Relaxed structures from a DFT study of a Si vacancy near the interface of pseudomorphic Si0.75Ge0.25 on Si(001)

They can include metastable forms and reference structures, such as a clean host or a free molecule. Learned potentials proposed many of the starting structures, and made any amorphous part.

A periodic cell (Ge30Si209, charge +1, net moment 1 μB), relaxed in HSE06:
239
Lattice="12.174 0 0 0 12.174 0 0 0 32.9198" pbc="T T T"
Si 7.911 0.598 0.683
Si 11.561 1.855 0.69
Si 3.036 3.031 0.709
Si 6.677 4.288 0.686
Ge 10.341 5.474 0.711
Si 1.828 6.684 0.705
Si 5.467 7.928 0.704
Ge 9.117 9.135 0.71
Ge 0.627 10.307 0.688
Si 4.268 11.565 0.713
Ge 0.014 0.028 2.088
Si 3.661 1.218 2.081
Ge 7.31 2.446 2.082
Si 10.969 3.634 2.107
Si 2.405 4.852 2.06
Si 6.106 6.113 2.053
Si 9.751 7.311 2.119
Si 1.232 8.48 2.108
Si 4.858 9.742 2.088
Si 8.47 10.982 2.087
Ge 4.248 5.504 3.439
Si 7.91 6.718 3.437
Si 1.866 0.618 3.47
Si 5.469 1.804 3.466
Si 9.162 3.036 3.481
Si 0.602 4.282 3.462
Si 11.581 7.9 3.477
Si 3.041 9.143 3.468
Si 6.669 10.364 3.466
Ge 10.304 11.578 3.499
Si 6.094 0.017 4.849
Si 3.612 7.329 4.845
Si 7.296 8.526 4.792
Si 10.976 9.718 4.83
Si 2.473 10.984 4.829
Si 9.722 1.256 4.902
Ge 1.212 2.445 4.876
Ge 4.871 3.637 4.885
Ge 8.533 4.889 4.86
Si 0.004 6.086 4.86
Si 7.89 0.664 6.24
Si 1.821 6.696 6.228
Ge 5.482 7.896 6.212
Ge 9.136 9.093 6.206
Ge 0.622 10.384 6.226
Si 4.267 11.632 6.209
Si 11.534 1.842 6.281
Si 3.032 3.064 6.296
Si 6.708 4.27 6.277
Si 10.383 5.479 6.261
Si 3.665 1.241 7.631
Si 7.314 2.468 7.644
Si 2.426 4.896 7.633
Si 6.081 6.07 7.643
Si 9.723 7.265 7.629
Si 1.21 8.514 7.586
Ge 4.89 9.802 7.609
Ge 8.547 10.993 7.621
Si 0.003 0.045 7.65
Si 10.96 3.669 7.652
Si 1.838 0.652 8.996
Si 5.483 1.876 8.997
Si 9.134 3.071 9.028
Si 0.612 4.29 9.014
Si 4.255 5.467 9.001
Si 7.907 6.67 8.993
Ge 11.557 7.938 9.011
Ge 3.007 9.162 9.005
Si 6.721 10.372 9.018
Si 10.381 11.598 9.035
Ge 6.138 0.047 10.394
Si 9.735 1.236 10.378
Si 1.256 2.476 10.364
Si 4.87 3.67 10.391
Si 8.507 4.895 10.398
Si 0.028 6.104 10.4
Ge 3.653 7.293 10.425
Ge 7.327 8.527 10.406
Si 10.958 9.786 10.423
Si 2.375 11.006 10.376
Si 7.971 0.649 11.818
Ge 11.59 1.831 11.752
Si 3.042 3.084 11.766
Si 6.688 4.289 11.759
Ge 10.344 5.59 11.8
Si 1.802 6.696 11.815
Si 5.498 7.884 11.811
Si 9.156 9.191 11.813
Si 0.611 10.37 11.781
Ge 4.22 11.599 11.764
Si 3.624 1.262 13.146
Si 7.315 2.484 13.123
Si 1.226 8.556 13.146
Ge 10.955 3.693 13.186
Si 2.453 4.889 13.163
Si 6.115 6.088 13.178
Si 9.756 7.441 13.248
Ge 4.905 9.752 13.191
Si 8.557 10.99 13.192
Si 12.164 12.157 13.165
Si 1.795 0.619 14.515
Ge 5.474 1.85 14.533
Si 9.07 3.127 14.529
Si 0.644 4.298 14.529
Si 4.279 5.489 14.535
Si 7.929 6.741 14.55
Si 3.02 9.071 14.562
Si 6.751 10.371 14.574
Si 10.377 11.591 14.585
Ge 11.621 8.125 14.697
Si 2.61 11.007 15.766
Ge 9.666 1.276 15.886
Ge 1.206 2.452 15.932
Si 4.87 3.692 15.931
Si 8.511 4.918 15.921
Si 3.696 7.29 15.934
Si 7.372 8.557 15.924
Si 6.078 12.164 15.912
Ge 0.031 6.113 15.953
Si 11.124 10.05 16.216
Si 7.863 0.595 17.318
Si 11.523 1.787 17.288
Si 3.074 3.045 17.299
Si 6.699 4.276 17.284
Si 10.337 5.456 17.3
Si 1.891 6.688 17.323
Si 5.532 7.922 17.278
Si 9.198 9.171 17.319
Si 4.259 11.542 17.318
Si 12.064 11.932 18.364
Si 3.628 1.198 18.641
Si 7.273 2.435 18.647
Si 9.748 7.298 18.649
Si 10.938 3.622 18.658
Si 2.449 4.845 18.674
Si 6.092 6.088 18.651
Si 1.244 8.482 18.666
Si 4.864 9.703 18.655
Si 8.467 10.937 18.673
Si 1.734 0.458 19.84
Si 5.455 1.804 20.011
Si 9.11 3.017 20.007
Si 0.6 4.225 19.997
Si 4.272 5.462 20.017
Si 7.917 6.688 20.008
Si 11.575 7.888 19.998
Si 3.042 9.103 20.015
Si 6.663 10.324 20.032
Si 10.343 11.507 19.952
Si 9.749 1.179 21.33
Si 1.177 2.329 21.271
Si 2.412 10.933 21.336
Si 4.859 3.627 21.369
Si 8.513 4.851 21.363
Si 0.001 6.053 21.363
Si 3.651 7.274 21.376
Si 7.295 8.499 21.377
Si 10.95 9.71 21.352
Si 6.07 12.158 21.372
Si 7.919 0.574 22.705
Si 11.559 1.789 22.7
Si 3.005 2.978 22.667
Si 6.69 4.235 22.725
Si 10.341 5.454 22.72
Si 1.818 6.669 22.723
Si 5.473 7.889 22.735
Si 9.127 9.109 22.724
Si 0.598 10.323 22.713
Si 4.234 11.552 22.712
Si 3.635 1.197 24.075
Si 7.311 2.405 24.071
Si 10.955 3.622 24.069
Si 2.414 4.816 24.051
Si 6.08 6.058 24.087
Si 9.734 7.281 24.081
Si 1.207 8.499 24.079
Si 4.852 9.724 24.074
Si 8.517 10.934 24.083
Si 12.166 12.148 24.077
Si 1.814 0.591 25.44
Si 5.473 1.803 25.426
Si 9.13 3.018 25.436
Si 0.6 4.236 25.435
Si 4.242 5.438 25.422
Si 7.908 6.673 25.443
Si 11.557 7.894 25.443
Si 3.032 9.112 25.438
Si 6.682 10.331 25.435
Si 10.342 11.548 25.444
Si 9.736 1.201 26.807
Si 1.211 2.418 26.803
Si 4.866 3.628 26.792
Si 8.518 4.845 26.799
Si 12.168 6.066 26.799
Si 3.64 7.275 26.784
Si 7.297 8.504 26.796
Si 10.95 9.722 26.804
Si 2.427 10.941 26.8
Si 6.077 12.157 26.797
Si 5.467 7.889 28.146
Si 7.902 0.595 28.16
Si 11.562 1.816 28.169
Si 3.042 3.029 28.159
Si 6.688 4.242 28.158
Si 10.341 5.459 28.161
Si 1.821 6.682 28.157
Si 9.121 9.119 28.161
Si 0.604 10.336 28.162
Si 4.252 11.553 28.162
Si 3.648 1.208 29.527
Si 7.294 2.419 29.526
Si 10.953 3.642 29.534
Si 2.435 4.86 29.519
Si 6.075 6.07 29.516
Si 9.729 7.289 29.516
Si 1.218 8.511 29.521
Si 4.866 9.719 29.509
Si 8.515 10.948 29.524
Si 0.001 12.164 29.524
Si 1.824 0.602 30.89
Si 5.469 1.819 30.896
Si 9.119 3.032 30.887
Si 0.614 4.257 30.886
Si 4.253 5.473 30.891
Si 7.897 6.688 30.875
Si 11.559 7.9 30.869
Si 3.05 9.117 30.881
Si 6.684 10.34 30.878
Si 10.346 11.566 30.88
Si 8.491 4.861 32.232
Si 0.018 6.093 32.24
Si 7.271 8.509 32.235
Si 10.951 9.729 32.214
Si 2.474 10.955 32.235
Si 9.74 1.213 32.255
Si 1.219 2.433 32.252
Si 4.854 3.649 32.259
Si 3.649 7.299 32.262
Si 6.083 12.164 32.252

A periodic cell (Ge30Si209), relaxed in HSE06:
239
Lattice="12.174 0 0 0 12.174 0 0 0 32.9198" pbc="T T T"
Si 7.913 0.597 0.684
Si 11.563 1.855 0.69
Si 3.039 3.032 0.709
Si 6.679 4.288 0.687
Ge 10.342 5.474 0.713
Si 1.831 6.684 0.707
Si 5.471 7.928 0.704
Ge 9.119 9.135 0.712
Ge 0.63 10.307 0.688
Si 4.271 11.565 0.713
Ge 0.013 0.026 2.091
Si 3.662 1.216 2.084
Ge 7.31 2.444 2.087
Si 10.968 3.632 2.111
Si 2.408 4.85 2.064
Si 6.108 6.111 2.058
Si 9.751 7.309 2.125
Si 1.232 8.478 2.113
Si 4.859 9.74 2.093
Si 8.468 10.979 2.093
Ge 4.251 5.497 3.449
Si 7.911 6.711 3.448
Si 1.867 0.611 3.476
Si 5.47 1.797 3.474
Si 9.163 3.031 3.489
Si 0.603 4.276 3.468
Si 11.582 7.894 3.485
Si 3.042 9.135 3.476
Si 6.669 10.355 3.477
Ge 10.304 11.572 3.507
Si 7.292 8.514 4.809
Si 10.973 9.71 4.841
Si 2.471 10.975 4.837
Si 6.093 0.008 4.862
Si 9.72 1.248 4.914
Ge 1.212 2.436 4.884
Ge 4.872 3.626 4.899
Ge 8.532 4.881 4.875
Si 0.004 6.077 4.87
Si 3.611 7.319 4.858
Si 1.821 6.681 6.244
Ge 5.478 7.876 6.236
Ge 9.134 9.082 6.223
Ge 0.622 10.37 6.238
Si 4.265 11.616 6.222
Si 7.89 0.652 6.256
Si 11.536 1.829 6.292
Si 3.03 3.049 6.31
Si 6.709 4.254 6.297
Si 10.386 5.466 6.276
Si 3.659 1.224 7.647
Si 9.722 7.251 7.645
Si 1.208 8.499 7.601
Ge 4.884 9.786 7.63
Ge 8.542 10.98 7.644
Si 0.003 0.031 7.664
Si 7.315 2.451 7.669
Si 10.965 3.653 7.669
Si 2.423 4.878 7.653
Si 6.071 6.043 7.673
Si 1.834 0.628 9.017
Si 5.478 1.854 9.015
Si 0.615 4.267 9.042
Si 4.242 5.43 9.041
Si 7.906 6.652 9.009
Ge 11.557 7.922 9.031
Ge 3.001 9.143 9.029
Si 6.714 10.357 9.04
Si 9.146 3.048 9.05
Si 10.384 11.58 9.054
Ge 6.115 0.028 10.421
Si 9.746 1.213 10.409
Si 1.255 2.445 10.396
Si 4.843 3.619 10.438
Si 8.511 4.874 10.412
Si 0.031 6.087 10.422
Ge 7.323 8.505 10.422
Si 10.963 9.769 10.447
Si 2.367 10.985 10.407
Ge 3.646 7.271 10.451
Si 7.961 0.632 11.824
Ge 11.605 1.79 11.8
Si 3.023 2.993 11.842
Si 6.687 4.26 11.761
Ge 10.345 5.578 11.822
Si 1.797 6.677 11.849
Si 5.495 7.872 11.829
Si 9.153 9.176 11.825
Si 0.609 10.343 11.821
Ge 4.207 11.573 11.804
Si 7.295 2.46 13.134
Ge 10.954 3.674 13.202
Si 2.452 4.849 13.176
Si 6.125 6.062 13.17
Si 1.242 8.538 13.198
Ge 4.879 9.715 13.22
Si 8.536 10.976 13.196
Si 0.008 12.118 13.239
Si 3.544 1.149 13.275
Si 9.766 7.439 13.273
Ge 5.459 1.805 14.544
Si 9.052 3.122 14.529
Si 0.649 4.259 14.548
Si 4.301 5.438 14.521
Si 7.926 6.734 14.55
Si 3.039 9.071 14.613
Si 6.734 10.361 14.566
Si 10.338 11.59 14.588
Si 1.769 0.389 14.731
Ge 11.617 8.151 14.74
Ge 9.646 1.283 15.892
Ge 1.201 2.385 15.942
Si 4.873 3.658 15.932
Si 8.511 4.918 15.92
Si 3.725 7.24 15.893
Si 7.347 8.551 15.914
Si 6.056 12.131 15.93
Ge 0.049 6.107 15.954
Si 2.328 10.64 16.216
Si 11.062 10.107 16.272
Si 7.842 0.594 17.313
Si 11.491 1.818 17.298
Si 3.065 3.036 17.296
Si 6.697 4.275 17.279
Si 10.338 5.48 17.291
Si 1.928 6.709 17.296
Si 5.522 7.919 17.272
Si 9.146 9.19 17.308
Si 4.241 11.498 17.297
Si 1.401 8.75 18.338
Si 11.977 11.932 18.322
Si 3.622 1.171 18.621
Si 7.266 2.439 18.643
Si 6.115 6.099 18.64
Si 9.776 7.343 18.623
Si 10.928 3.654 18.656
Si 2.464 4.863 18.656
Si 4.917 9.723 18.665
Si 8.458 10.958 18.681
Si 1.699 0.462 19.791
Si 11.69 8.047 19.804
Si 5.441 1.808 19.997
Si 9.1 3.045 20.001
Si 0.607 4.262 19.974
Si 4.289 5.474 20.002
Si 7.947 6.716 19.992
Si 3.064 9.128 19.957
Si 6.684 10.341 20.05
Si 10.32 11.561 19.956
Si 1.173 2.345 21.236
Si 0.04 6.168 21.247
Si 9.734 1.217 21.333
Si 3.653 7.3 21.335
Si 10.977 9.741 21.295
Si 2.413 10.951 21.294
Si 6.069 0.004 21.37
Si 4.865 3.638 21.355
Si 8.521 4.883 21.351
Si 7.317 8.513 21.373
Si 3.001 2.994 22.643
Si 10.382 5.524 22.646
Si 7.915 0.602 22.704
Si 11.564 1.819 22.681
Si 6.695 4.258 22.711
Si 1.825 6.701 22.685
Si 5.473 7.912 22.706
Si 9.162 9.125 22.692
Si 0.607 10.348 22.682
Si 4.225 11.57 22.69
Si 10.975 3.677 24.019
Si 2.411 4.841 24.018
Si 3.635 1.217 24.056
Si 7.313 2.432 24.064
Si 6.077 6.083 24.066
Si 9.752 7.303 24.058
Si 1.214 8.524 24.053
Si 4.854 9.744 24.053
Si 8.534 10.95 24.057
Si 12.172 12.172 24.053
Si 1.817 0.609 25.425
Si 5.473 1.823 25.412
Si 9.148 3.057 25.401
Si 0.606 4.261 25.415
Si 4.24 5.457 25.399
Si 7.916 6.693 25.415
Si 11.569 7.914 25.426
Si 3.037 9.129 25.421
Si 6.693 10.346 25.409
Si 10.352 11.568 25.425
Si 9.747 1.23 26.779
Si 1.213 2.438 26.786
Si 4.864 3.647 26.777
Si 8.523 4.867 26.78
Si 0 6.086 26.786
Si 3.642 7.291 26.769
Si 7.303 8.52 26.776
Si 10.958 9.741 26.789
Si 2.432 10.957 26.785
Si 6.085 12.171 26.777
Si 7.911 0.615 28.137
Si 3.043 3.043 28.148
Si 6.691 4.256 28.141
Si 10.345 5.475 28.148
Si 1.826 6.695 28.149
Si 5.474 7.901 28.131
Si 9.127 9.133 28.146
Si 4.26 11.564 28.147
Si 11.566 1.832 28.155
Si 0.61 10.349 28.152
Si 0.004 0.002 29.514
Si 3.652 1.219 29.515
Si 7.297 2.432 29.512
Si 10.955 3.655 29.524
Si 2.437 4.871 29.513
Si 6.079 6.081 29.505
Si 9.732 7.302 29.507
Si 1.221 8.523 29.514
Si 4.871 9.729 29.498
Si 8.521 10.964 29.508
Si 1.829 0.609 30.883
Si 5.474 1.827 30.887
Si 9.121 3.039 30.879
Si 0.616 4.265 30.881
Si 4.258 5.479 30.885
Si 7.901 6.696 30.868
Si 11.562 7.907 30.865
Si 3.056 9.124 30.876
Si 6.69 10.349 30.868
Si 10.349 11.574 30.872
Si 1.22 2.438 32.249
Si 8.492 4.866 32.229
Si 0.02 6.098 32.239
Si 7.274 8.516 32.23
Si 10.952 9.735 32.212
Si 2.476 10.96 32.233
Si 6.085 12.169 32.248
Si 9.741 1.218 32.252
Si 4.857 3.653 32.256
Si 3.652 7.304 32.26

A periodic cell (Ge30Si209, charge -1, net moment 1 μB), relaxed in HSE06:
239
Lattice="12.174 0 0 0 12.174 0 0 0 32.9198" pbc="T T T"
Si 7.913 0.597 0.683
Si 11.563 1.854 0.689
Si 3.039 3.031 0.709
Si 6.679 4.287 0.686
Ge 10.343 5.473 0.711
Si 1.831 6.683 0.705
Si 5.47 7.927 0.703
Ge 9.119 9.134 0.71
Ge 0.63 10.306 0.687
Si 4.27 11.564 0.713
Ge 0.018 0.028 2.091
Si 3.665 1.218 2.084
Ge 7.314 2.445 2.085
Si 10.973 3.634 2.109
Si 2.411 4.852 2.063
Si 6.111 6.112 2.056
Si 9.755 7.311 2.122
Si 1.237 8.479 2.111
Si 4.863 9.742 2.091
Si 8.474 10.982 2.091
Ge 4.254 5.503 3.447
Si 7.915 6.717 3.444
Si 1.872 0.617 3.477
Si 5.474 1.803 3.473
Si 9.168 3.036 3.487
Si 0.608 4.281 3.467
Si 11.586 7.9 3.482
Si 3.046 9.142 3.474
Si 6.675 10.363 3.473
Ge 10.309 11.577 3.506
Si 7.303 8.525 4.803
Si 10.983 9.717 4.839
Si 2.48 10.984 4.838
Si 6.101 0.017 4.86
Si 9.728 1.256 4.912
Ge 1.219 2.444 4.886
Ge 4.878 3.635 4.896
Ge 8.54 4.889 4.87
Si 0.013 6.086 4.867
Si 3.62 7.329 4.855
Si 1.829 6.695 6.24
Ge 5.489 7.896 6.228
Ge 9.144 9.094 6.22
Ge 0.63 10.382 6.238
Si 4.274 11.629 6.223
Si 7.899 0.664 6.253
Si 11.542 1.841 6.293
Si 3.039 3.062 6.31
Si 6.716 4.269 6.292
Si 10.394 5.478 6.271
Si 3.674 1.239 7.647
Si 2.435 4.896 7.647
Si 9.737 7.264 7.641
Si 1.221 8.513 7.602
Ge 4.898 9.801 7.631
Ge 8.556 10.994 7.639
Si 0.015 0.045 7.665
Si 7.325 2.468 7.662
Si 10.972 3.67 7.667
Si 6.089 6.068 7.66
Si 1.848 0.648 9.017
Si 5.496 1.871 9.014
Si 9.15 3.071 9.049
Si 0.623 4.29 9.035
Si 4.261 5.465 9.021
Si 7.923 6.67 9.005
Ge 11.568 7.939 9.03
Ge 3.014 9.162 9.029
Si 6.733 10.372 9.038
Si 10.394 11.597 9.053
Ge 6.14 0.044 10.42
Si 9.754 1.236 10.401
Si 1.267 2.473 10.387
Si 4.871 3.664 10.41
Si 8.524 4.9 10.418
Si 0.043 6.107 10.423
Ge 7.348 8.521 10.42
Si 10.977 9.788 10.448
Si 2.386 11.006 10.408
Ge 3.662 7.291 10.451
Si 7.986 0.645 11.832
Ge 11.61 1.819 11.785
Si 3.053 3.061 11.797
Si 6.698 4.288 11.768
Ge 10.358 5.605 11.831
Si 1.807 6.708 11.849
Si 5.519 7.891 11.822
Si 9.173 9.192 11.834
Si 0.622 10.368 11.818
Ge 4.234 11.592 11.798
Si 7.314 2.48 13.132
Si 3.591 1.234 13.198
Ge 10.969 3.696 13.202
Si 2.462 4.883 13.175
Si 6.128 6.088 13.184
Si 1.259 8.568 13.2
Ge 4.905 9.725 13.215
Si 8.579 10.993 13.216
Si 0.025 12.159 13.218
Si 9.792 7.466 13.295
Ge 5.476 1.832 14.537
Si 9.068 3.136 14.529
Si 4.289 5.489 14.543
Si 1.837 0.504 14.607
Si 0.658 4.292 14.552
Si 7.939 6.753 14.558
Si 3.052 9.137 14.603
Si 6.76 10.376 14.569
Si 10.393 11.592 14.615
Ge 11.648 8.187 14.771
Ge 9.662 1.292 15.887
Ge 1.209 2.409 15.921
Si 4.868 3.68 15.93
Si 8.513 4.926 15.923
Si 3.686 7.296 15.92
Si 7.37 8.566 15.933
Si 6.063 12.146 15.929
Ge 0.056 6.126 15.969
Si 2.303 10.826 16.043
Si 11.161 10.145 16.348
Si 4.214 11.504 17.24
Si 7.855 0.593 17.303
Si 11.512 1.8 17.291
Si 3.065 3.031 17.296
Si 6.695 4.277 17.279
Si 10.34 5.478 17.297
Si 5.52 7.927 17.272
Si 9.192 9.192 17.321
Si 1.902 6.724 17.355
Si 11.969 11.877 18.284
Si 1.225 8.684 18.454
Si 3.616 1.151 18.601
Si 7.262 2.429 18.637
Si 10.931 3.636 18.648
Si 6.092 6.094 18.641
Si 9.762 7.322 18.649
Si 4.843 9.718 18.64
Si 2.451 4.848 18.653
Si 8.44 10.943 18.681
Si 1.689 0.416 19.767
Si 11.649 7.931 19.911
Si 2.997 9.077 19.947
Si 10.315 11.528 19.949
Si 5.43 1.79 19.985
Si 9.099 3.024 19.995
Si 0.601 4.23 19.983
Si 4.27 5.457 20.005
Si 7.923 6.694 19.994
Si 6.636 10.322 20.021
Si 1.163 2.301 21.22
Si 9.727 1.185 21.326
Si 4.852 3.617 21.349
Si 0.001 6.086 21.314
Si 3.638 7.285 21.34
Si 10.95 9.704 21.309
Si 2.398 10.914 21.285
Si 8.507 4.856 21.351
Si 7.288 8.502 21.364
Si 6.054 12.157 21.36
Si 2.986 2.966 22.634
Si 7.902 0.578 22.696
Si 11.554 1.791 22.678
Si 6.68 4.232 22.709
Si 10.35 5.466 22.688
Si 1.814 6.668 22.696
Si 5.459 7.887 22.709
Si 9.133 9.108 22.696
Si 0.59 10.323 22.68
Si 4.208 11.546 22.681
Si 10.954 3.629 24.042
Si 2.404 4.811 24.021
Si 4.842 9.724 24.05
Si 3.623 1.192 24.051
Si 7.301 2.407 24.061
Si 6.07 6.06 24.067
Si 9.73 7.281 24.06
Si 1.202 8.501 24.053
Si 8.515 10.931 24.061
Si 12.16 12.146 24.052
Si 1.805 0.59 25.422
Si 5.461 1.802 25.409
Si 9.129 3.021 25.416
Si 0.596 4.237 25.417
Si 4.232 5.434 25.4
Si 7.903 6.672 25.422
Si 11.554 7.895 25.424
Si 3.024 9.111 25.419
Si 6.676 10.329 25.412
Si 10.338 11.548 25.425
Si 9.734 1.202 26.79
Si 1.206 2.418 26.788
Si 4.858 3.627 26.778
Si 8.516 4.846 26.783
Si 12.165 6.067 26.784
Si 3.634 7.273 26.765
Si 7.292 8.503 26.778
Si 10.947 9.722 26.788
Si 2.423 10.94 26.784
Si 6.073 12.155 26.779
Si 7.899 0.595 28.145
Si 3.037 3.028 28.148
Si 6.684 4.24 28.143
Si 10.339 5.459 28.148
Si 1.818 6.681 28.146
Si 5.463 7.887 28.131
Si 9.117 9.119 28.147
Si 4.249 11.551 28.148
Si 11.558 1.816 28.157
Si 0.601 10.335 28.15
Si 3.647 1.207 29.517
Si 7.293 2.419 29.515
Si 10.952 3.643 29.524
Si 2.433 4.86 29.511
Si 6.074 6.07 29.505
Si 9.728 7.289 29.506
Si 1.216 8.511 29.512
Si 4.865 9.717 29.498
Si 8.514 10.949 29.512
Si 0 12.164 29.515
Si 1.824 0.601 30.883
Si 5.469 1.819 30.889
Si 9.118 3.031 30.88
Si 0.613 4.257 30.88
Si 4.253 5.472 30.884
Si 7.896 6.687 30.867
Si 11.558 7.899 30.863
Si 3.05 9.116 30.875
Si 6.683 10.339 30.87
Si 10.345 11.566 30.872
Si 1.22 2.433 32.248
Si 8.492 4.861 32.228
Si 0.02 6.093 32.237
Si 7.273 8.509 32.231
Si 10.952 9.729 32.211
Si 2.476 10.954 32.232
Si 6.085 12.163 32.248
Si 9.741 1.213 32.252
Si 4.856 3.648 32.255
Si 3.651 7.299 32.258

A periodic cell (Ge30Si209, charge -2), relaxed in HSE06:
239
Lattice="12.174 0 0 0 12.174 0 0 0 32.9198" pbc="T T T"
Si 7.916 0.599 0.686
Si 11.566 1.856 0.691
Si 3.039 3.034 0.709
Si 6.681 4.29 0.686
Ge 10.345 5.475 0.714
Si 1.831 6.686 0.707
Si 5.471 7.928 0.703
Ge 9.122 9.135 0.713
Ge 0.632 10.309 0.689
Si 4.273 11.567 0.712
Ge 0.005 0.023 2.093
Si 3.654 1.214 2.082
Ge 7.304 2.442 2.086
Si 10.963 3.63 2.111
Si 2.398 4.849 2.064
Si 6.1 6.109 2.057
Si 9.744 7.307 2.127
Si 1.224 8.476 2.114
Si 4.85 9.737 2.089
Si 8.462 10.976 2.093
Ge 4.239 5.495 3.447
Si 7.901 6.706 3.448
Si 1.857 0.609 3.475
Si 5.46 1.793 3.47
Si 9.155 3.025 3.489
Si 0.592 4.276 3.472
Si 11.571 7.891 3.489
Si 3.031 9.134 3.474
Si 6.658 10.347 3.472
Ge 10.294 11.564 3.51
Si 7.274 8.507 4.809
Si 10.953 9.701 4.849
Si 2.45 10.971 4.837
Si 9.699 1.238 4.913
Ge 1.193 2.43 4.884
Ge 4.852 3.62 4.892
Ge 8.515 4.872 4.873
Si 12.158 6.074 4.878
Si 3.593 7.316 4.856
Si 6.071 12.17 4.852
Si 7.862 0.632 6.247
Si 1.804 6.679 6.246
Ge 5.457 7.871 6.236
Ge 9.109 9.073 6.231
Ge 0.601 10.364 6.243
Si 4.242 11.611 6.218
Si 11.513 1.819 6.29
Si 3.011 3.043 6.307
Si 6.687 4.242 6.288
Si 10.359 5.463 6.282
Si 3.629 1.215 7.644
Si 2.407 4.872 7.648
Si 1.18 8.491 7.61
Ge 4.851 9.78 7.627
Si 12.148 0.022 7.67
Si 7.268 2.425 7.65
Si 10.933 3.64 7.663
Si 6.047 6.029 7.663
Si 9.68 7.241 7.661
Ge 8.505 10.967 7.653
Si 1.808 0.618 9.02
Si 5.439 1.837 9.022
Si 9.094 3.018 9.017
Si 0.592 4.256 9.023
Si 4.231 5.412 9.038
Si 7.853 6.647 9.027
Ge 11.521 7.912 9.036
Ge 2.974 9.137 9.035
Si 6.667 10.351 9.049
Si 10.349 11.569 9.056
Ge 6.054 0.012 10.441
Si 9.695 1.206 10.397
Si 1.228 2.444 10.387
Si 8.447 4.824 10.381
Si 12.171 6.061 10.407
Ge 3.632 7.254 10.438
Ge 7.24 8.503 10.448
Si 2.336 10.976 10.418
Si 4.81 3.6 10.45
Si 10.92 9.759 10.455
Si 7.912 0.62 11.819
Ge 11.564 1.788 11.764
Si 6.65 4.235 11.787
Ge 10.285 5.497 11.755
Si 1.783 6.656 11.809
Si 9.088 9.162 11.815
Si 0.574 10.328 11.821
Si 2.991 2.975 11.854
Si 5.407 7.897 11.897
Ge 4.154 11.556 11.853
Si 7.264 2.429 13.171
Ge 10.929 3.65 13.2
Si 2.427 4.849 13.165
Si 6.069 6.053 13.183
Si 9.67 7.331 13.157
Si 1.236 8.495 13.155
Si 8.46 10.966 13.196
Si 12.149 12.143 13.198
Si 3.461 1.134 13.314
Ge 4.703 9.708 13.357
Si 0.632 4.263 14.539
Si 4.25 5.461 14.543
Si 7.888 6.705 14.541
Ge 11.527 7.967 14.507
Si 10.319 11.527 14.519
Ge 5.405 1.774 14.571
Si 9.06 3.054 14.56
Si 6.655 10.355 14.596
Si 1.686 0.35 14.77
Si 2.778 9.185 14.806
Ge 9.684 1.194 15.925
Ge 1.196 2.403 15.907
Si 4.855 3.665 15.937
Si 8.518 4.894 15.913
Ge 0.052 6.105 15.929
Si 3.677 7.298 15.894
Si 7.394 8.557 15.917
Si 11.257 9.883 15.908
Si 5.905 12.084 16.003
Si 1.513 10.629 16.593
Si 9.316 9.202 17.203
Si 7.805 0.564 17.296
Si 11.55 1.824 17.334
Si 3.06 3.022 17.305
Si 6.7 4.275 17.275
Si 10.352 5.487 17.281
Si 1.916 6.712 17.324
Si 5.526 7.946 17.254
Si 3.953 11.445 17.293
Si 1.374 8.731 18.406
Si 0.225 12.088 18.412
Si 3.689 1.189 18.646
Si 7.318 2.442 18.633
Si 10.966 3.673 18.646
Si 2.472 4.86 18.65
Si 6.124 6.119 18.623
Si 9.815 7.364 18.598
Si 4.912 9.764 18.638
Si 8.599 10.957 18.613
Si 11.715 8.017 19.844
Si 10.516 11.573 19.849
Si 1.838 0.64 19.974
Si 5.506 1.835 19.994
Si 9.153 3.05 19.99
Si 0.636 4.28 19.995
Si 4.304 5.492 19.995
Si 7.976 6.732 19.961
Si 3.091 9.127 19.974
Si 6.766 10.35 19.97
Si 6.144 0.003 21.333
Si 9.828 1.193 21.276
Si 8.56 4.897 21.331
Si 0.06 6.169 21.275
Si 7.35 8.533 21.344
Si 11.026 9.764 21.277
Si 2.479 10.975 21.317
Si 1.247 2.451 21.352
Si 4.91 3.665 21.353
Si 3.688 7.318 21.351
Si 7.99 0.608 22.664
Si 11.597 1.84 22.697
Si 3.076 3.062 22.705
Si 6.74 4.282 22.703
Si 10.408 5.524 22.657
Si 1.86 6.712 22.699
Si 5.52 7.923 22.702
Si 9.199 9.149 22.666
Si 0.653 10.365 22.68
Si 4.302 11.576 22.687
Si 7.361 2.437 24.036
Si 10.992 3.684 24.036
Si 9.783 7.325 24.045
Si 8.572 10.963 24.045
Si 0.035 0.01 24.053
Si 3.691 1.227 24.054
Si 2.462 4.885 24.064
Si 6.122 6.101 24.069
Si 1.249 8.541 24.055
Si 4.905 9.753 24.057
Si 1.859 0.62 25.417
Si 5.524 1.834 25.405
Si 9.169 3.065 25.409
Si 0.635 4.273 25.421
Si 4.29 5.492 25.424
Si 7.955 6.711 25.416
Si 11.599 7.927 25.421
Si 3.075 9.145 25.419
Si 6.737 10.359 25.41
Si 10.384 11.577 25.422
Si 6.117 0.008 26.776
Si 9.769 1.234 26.78
Si 1.242 2.444 26.783
Si 4.9 3.656 26.775
Si 8.547 4.879 26.782
Si 0.022 6.097 26.787
Si 3.676 7.317 26.784
Si 7.336 8.533 26.78
Si 10.983 9.749 26.788
Si 2.461 10.968 26.783
Si 7.936 0.621 28.143
Si 3.072 3.052 28.143
Si 6.716 4.268 28.146
Si 1.849 6.706 28.148
Si 5.504 7.921 28.141
Si 0.635 10.357 28.148
Si 4.286 11.576 28.145
Si 11.591 1.837 28.152
Si 10.368 5.482 28.15
Si 9.154 9.142 28.151
Si 0.021 0.007 29.512
Si 3.669 1.226 29.514
Si 7.314 2.439 29.514
Si 10.972 3.658 29.522
Si 2.454 4.877 29.509
Si 6.094 6.091 29.509
Si 9.748 7.306 29.51
Si 1.236 8.53 29.514
Si 4.89 9.743 29.504
Si 8.537 10.969 29.513
Si 1.842 0.614 30.88
Si 5.487 1.833 30.888
Si 9.137 3.044 30.88
Si 0.631 4.268 30.878
Si 4.269 5.485 30.885
Si 7.914 6.701 30.871
Si 11.576 7.912 30.866
Si 3.068 9.13 30.875
Si 6.705 10.357 30.874
Si 10.365 11.579 30.874
Si 1.225 2.439 32.247
Si 8.498 4.869 32.23
Si 0.025 6.099 32.238
Si 7.279 8.518 32.233
Si 10.958 9.737 32.213
Si 2.48 10.962 32.232
Si 6.091 0 32.25
Si 9.747 1.22 32.253
Si 4.861 3.657 32.256
Si 3.654 7.306 32.259
